Relaxed structures from a DFT study of the gas-phase ligand exchange AlH(CH3)2 + BCl3 → AlH(CH3)Cl + BCl2CH3

They can include metastable forms and fragments. Learned potentials proposed many of the starting structures.

A free molecule (1 B, 1 C, 2 Cl and 3 H atoms, singlet), relaxed in ωB97X-D3(BJ):
7
pbc="F F F"
C 0.399 -0.554 0.336
H 1.467 -0.315 0.445
H -0.019 -0.869 1.303
H 0.331 -1.423 -0.344
B -0.408 0.611 -0.312
Cl 0.349 1.729 -1.431
Cl -2.119 0.821 0.004

The products' complex (1 Al, 1 B, 2 C, 3 Cl and 7 H atoms, singlet), relaxed in ωB97X-D3(BJ):
14
pbc="F F F"
Al -1.293 -0.021 0.162
C 2.148 0.208 1.278
H 1.613 0.389 2.223
H 2.732 1.111 1.037
H 2.861 -0.617 1.432
C -2.179 -0.091 -1.542
H -2.573 0.896 -1.83
H -3.029 -0.793 -1.512
H -1.484 -0.431 -2.326
H 0.271 0.78 -0.029
Cl -2.038 0.898 1.889
B 1.171 -0.115 0.092
Cl 1.804 -0.481 -1.545
Cl -0.005 -1.732 0.67
